Relaxed point defects in ZrFeAl (Cmcm)

Each is one defect in a periodic cell, named by the atoms that it adds and removes. Nearby atoms may have rearranged, and its site needn't be the most stable one. Unless it was free, the lattice is the bulk crystal's, which may come from another functional.

One Zr vacancy (Al32Fe32Zr31, net moment 0.1 μB), relaxed in r2SCAN:
95
Lattice="10.2796 0 0 -5.1398 8.9608 0.0218 -20.5592 0.0413 16.8912" pbc="T T T"
Al 2.605 4.496 0.016
Al 7.675 4.496 0.016
Al 5.14 8.919 0.031
Al 0 8.958 0.021
Zr 5.14 3.004 0.572
Zr -2.555 7.499 0.559
Zr 2.555 7.499 0.559
Fe -1.349 0.681 2.113
Fe 1.349 0.681 2.113
Fe 3.831 0.73 2.102
Fe 6.448 0.73 2.102
Al -2.592 2.9 2.126
Al 2.592 2.9 2.126
Fe -3.892 5.196 2.124
Fe -1.292 5.235 2.122
Fe 1.292 5.235 2.122
Fe 3.892 5.196 2.124
Al -5.14 7.359 2.127
Al 0 7.379 2.127
Zr 0 2.977 3.469
Zr -5.14 3.026 3.703
Zr -7.711 7.508 3.705
Zr -2.569 7.508 3.705
Al -2.563 4.471 4.232
Al 2.563 4.471 4.232
Al -5.14 8.964 4.235
Al 0 8.959 4.248
Zr 0 5.901 4.745
Zr -2.558 1.472 4.766
Zr 2.558 1.472 4.766
Zr -5.14 5.949 4.776
Al -5.14 1.599 6.338
Al 0 1.619 6.299
Fe -9.02 3.772 6.348
Fe -1.26 3.772 6.348
Al -7.712 6.079 6.342
Al -2.568 6.079 6.342
Fe -6.396 3.768 6.352
Fe -3.884 3.768 6.352
Fe -11.597 8.249 6.362
Fe -8.963 8.249 6.362
Fe -6.453 8.252 6.355
Fe -3.826 8.252 6.355
Zr -7.711 1.495 7.882
Zr -2.569 1.495 7.882
Zr -10.28 5.969 7.882
Zr -5.14 5.975 7.895
Al 0 0.028 8.432
Al -7.709 4.502 8.455
Al -2.571 4.502 8.455
Al -10.28 8.979 8.469
Zr -10.28 3.031 9.012
Zr -5.14 3.032 9.015
Zr -12.85 7.51 9.026
Zr -7.709 7.51 9.026
Fe -11.595 0.755 10.538
Fe -8.964 0.755 10.538
Fe -6.451 0.754 10.553
Fe -3.829 0.754 10.553
Al -12.852 2.921 10.568
Al -7.707 2.921 10.568
Fe -14.163 5.239 10.555
Fe -11.537 5.24 10.554
Fe -9.022 5.24 10.554
Fe -6.396 5.239 10.555
Al -15.419 7.409 10.572
Al -10.28 7.402 10.589
Zr -15.419 3.055 12.137
Zr -10.28 3.074 12.128
Zr -17.989 7.545 12.147
Zr -12.85 7.545 12.147
Al -15.419 0.043 12.682
Al -10.28 0.045 12.662
Al -17.978 4.533 12.665
Al -12.861 4.533 12.665
Zr -12.85 1.503 13.239
Zr -7.709 1.503 13.239
Zr -15.419 5.982 13.224
Zr -10.28 5.992 13.277
Fe -19.284 3.795 14.748
Fe -11.555 3.795 14.748
Al -15.419 1.638 14.806
Al -10.28 1.64 14.769
Fe -16.688 3.799 14.8
Fe -14.151 3.799 14.8
Al -18 6.112 14.802
Al -12.839 6.112 14.802
Fe -21.884 8.29 14.821
Fe -19.235 8.29 14.821
Fe -16.737 8.293 14.817
Fe -14.102 8.293 14.817
Zr -15.419 5.992 16.342
Zr -18.102 1.586 16.398
Zr -12.737 1.586 16.398
Zr -20.559 5.777 16.459

One Fe vacancy (Al32Fe31Zr32, net moment 2.3 μB), relaxed in r2SCAN:
95
Lattice="10.2796 0 0 -5.1398 8.9608 0.0218 -20.5592 0.0413 16.8912" pbc="T T T"
Al 0.008 0.007 0.003
Al 2.58 4.49 0.015
Al 0.004 8.952 0.032
Zr 2.596 7.539 0.537
Zr -0.022 2.995 0.575
Zr 5.133 3.008 0.573
Zr -2.545 7.484 0.585
Fe -1.313 0.734 2.102
Fe 1.323 0.741 2.104
Fe 3.831 0.717 2.106
Fe 6.453 0.716 2.106
Al -2.578 2.893 2.124
Al 2.584 2.89 2.121
Fe -3.869 5.211 2.114
Fe -1.293 5.205 2.106
Fe 3.947 5.172 2.117
Al 0.042 7.32 2.131
Al -5.138 7.382 2.131
Zr -5.15 3.03 3.69
Zr -0.038 3.013 3.717
Zr -2.553 7.512 3.697
Zr -7.685 7.551 3.733
Al 0.009 0.016 4.222
Al -7.701 4.494 4.232
Al -2.576 4.487 4.241
Al 0.001 8.961 4.237
Zr -2.577 1.476 4.775
Zr 2.567 1.483 4.753
Zr -5.147 5.95 4.775
Zr -0.011 5.952 4.806
Al -5.145 1.599 6.334
Al -0.002 1.6 6.339
Fe -9.019 3.768 6.341
Al -7.711 6.076 6.343
Fe -6.392 3.767 6.367
Fe -3.885 3.769 6.354
Fe -1.26 3.765 6.362
Al -2.574 6.082 6.351
Fe -11.594 8.248 6.362
Fe -6.453 8.244 6.358
Fe -8.966 8.253 6.369
Fe -3.824 8.253 6.362
Zr -7.711 1.49 7.879
Zr -2.574 1.491 7.888
Zr -10.28 5.975 7.9
Zr -5.144 5.969 7.894
Al -7.712 4.499 8.456
Al -2.573 4.499 8.458
Al -10.282 8.979 8.467
Al -5.143 8.978 8.466
Zr -10.283 3.026 9.014
Zr -5.145 3.026 9.016
Zr -12.853 7.507 9.03
Zr -7.712 7.506 9.027
Fe -11.598 0.746 10.549
Fe -8.968 0.746 10.548
Fe -6.459 0.747 10.548
Fe -3.826 0.747 10.548
Al -12.852 2.916 10.566
Al -7.714 2.914 10.567
Fe -14.168 5.229 10.557
Fe -11.536 5.227 10.558
Fe -9.026 5.228 10.559
Fe -6.396 5.228 10.56
Al -15.422 7.396 10.578
Al -10.281 7.397 10.577
Zr -15.423 3.05 12.133
Zr -10.281 3.053 12.135
Zr -17.99 7.532 12.146
Zr -12.853 7.535 12.145
Al -5.144 0.032 12.67
Al -12.853 4.515 12.675
Al -7.711 4.508 12.68
Al -15.424 8.99 12.695
Zr -12.855 1.492 13.211
Zr -7.712 1.491 13.223
Zr -15.423 5.967 13.226
Zr -10.279 5.972 13.219
Al -15.427 1.623 14.787
Al -10.283 1.63 14.787
Fe -19.302 3.795 14.809
Fe -16.671 3.793 14.792
Fe -14.164 3.792 14.795
Fe -11.538 3.794 14.79
Al -17.99 6.101 14.795
Al -12.856 6.107 14.789
Fe -21.87 8.268 14.82
Fe -19.241 8.281 14.806
Fe -16.737 8.273 14.819
Fe -14.102 8.28 14.816
Zr -12.855 1.523 16.329
Zr -20.574 5.993 16.295
Zr -15.424 5.995 16.348
Zr -17.995 1.53 16.351
Al -12.851 4.518 16.892

One Al vacancy (Al31Fe32Zr32, net moment 0.6 μB), relaxed in r2SCAN:
95
Lattice="10.2796 0 0 -5.1398 8.9608 0.0218 -20.5592 0.0413 16.8912" pbc="T T T"
Al 0 0 0.005
Al 2.575 4.479 0.013
Al 7.705 4.479 0.013
Al 0 8.947 0.059
Zr 0 3.012 0.574
Zr 5.14 3.018 0.571
Zr -2.555 7.482 0.591
Zr 2.555 7.482 0.591
Fe -1.317 0.729 2.103
Fe 1.317 0.729 2.103
Fe 3.825 0.705 2.104
Fe 6.454 0.705 2.104
Al -2.572 2.9 2.119
Al 2.572 2.9 2.119
Fe -3.888 5.216 2.112
Fe 3.888 5.216 2.112
Fe -1.245 5.295 2.103
Fe 1.245 5.295 2.103
Al -5.14 7.382 2.132
Zr -5.14 3.039 3.69
Zr 0 3.046 3.688
Zr -7.702 7.512 3.706
Zr -2.577 7.512 3.706
Al 0 0.014 4.22
Al -2.57 4.5 4.226
Al 2.57 4.5 4.226
Al 0 8.956 4.205
Zr 0 5.969 4.746
Zr -2.573 1.476 4.754
Zr 2.573 1.476 4.754
Zr -5.14 5.954 4.77
Al -5.14 1.598 6.319
Al 0 1.605 6.33
Fe -9.026 3.773 6.342
Fe -6.395 3.772 6.349
Fe -3.884 3.772 6.349
Fe -1.254 3.773 6.342
Al -7.709 6.085 6.344
Al -2.57 6.085 6.344
Fe -11.592 8.253 6.352
Fe -8.968 8.253 6.352
Fe -6.456 8.256 6.36
Fe -3.824 8.256 6.36
Zr -7.709 1.492 7.875
Zr -2.571 1.492 7.875
Zr -10.28 5.971 7.88
Zr -5.14 5.971 7.892
Al -7.71 4.499 8.453
Al -2.57 4.499 8.453
Al -10.28 8.979 8.463
Al -5.14 8.98 8.465
Zr -10.28 3.027 9.017
Zr -5.14 3.025 9.012
Zr -12.848 7.507 9.025
Zr -7.711 7.507 9.025
Fe -11.594 0.746 10.548
Fe -8.966 0.746 10.548
Fe -6.456 0.743 10.551
Fe -3.823 0.743 10.551
Al -12.851 2.913 10.565
Al -7.709 2.913 10.565
Fe -14.165 5.226 10.558
Fe -11.535 5.225 10.558
Fe -9.024 5.225 10.558
Fe -6.395 5.226 10.558
Al -15.419 7.395 10.578
Al -10.28 7.392 10.577
Zr -15.419 3.045 12.142
Zr -10.28 3.05 12.135
Zr -17.99 7.531 12.15
Zr -12.849 7.531 12.15
Al -17.99 4.508 12.681
Al -12.848 4.508 12.681
Al -20.559 8.983 12.703
Al -15.419 8.989 12.696
Zr -12.851 1.488 13.222
Zr -7.708 1.488 13.222
Zr -15.419 5.965 13.225
Zr -10.28 5.964 13.234
Al -15.419 1.617 14.804
Al -10.28 1.624 14.79
Fe -19.306 3.793 14.805
Fe -16.672 3.793 14.802
Fe -14.167 3.793 14.802
Fe -11.533 3.793 14.805
Al -17.987 6.102 14.797
Al -12.852 6.102 14.797
Fe -21.868 8.263 14.838
Fe -19.25 8.263 14.838
Fe -16.739 8.274 14.821
Fe -14.1 8.274 14.821
Zr -17.987 1.507 16.347
Zr -12.852 1.507 16.347
Zr -20.559 5.973 16.339
Zr -15.419 6.003 16.345
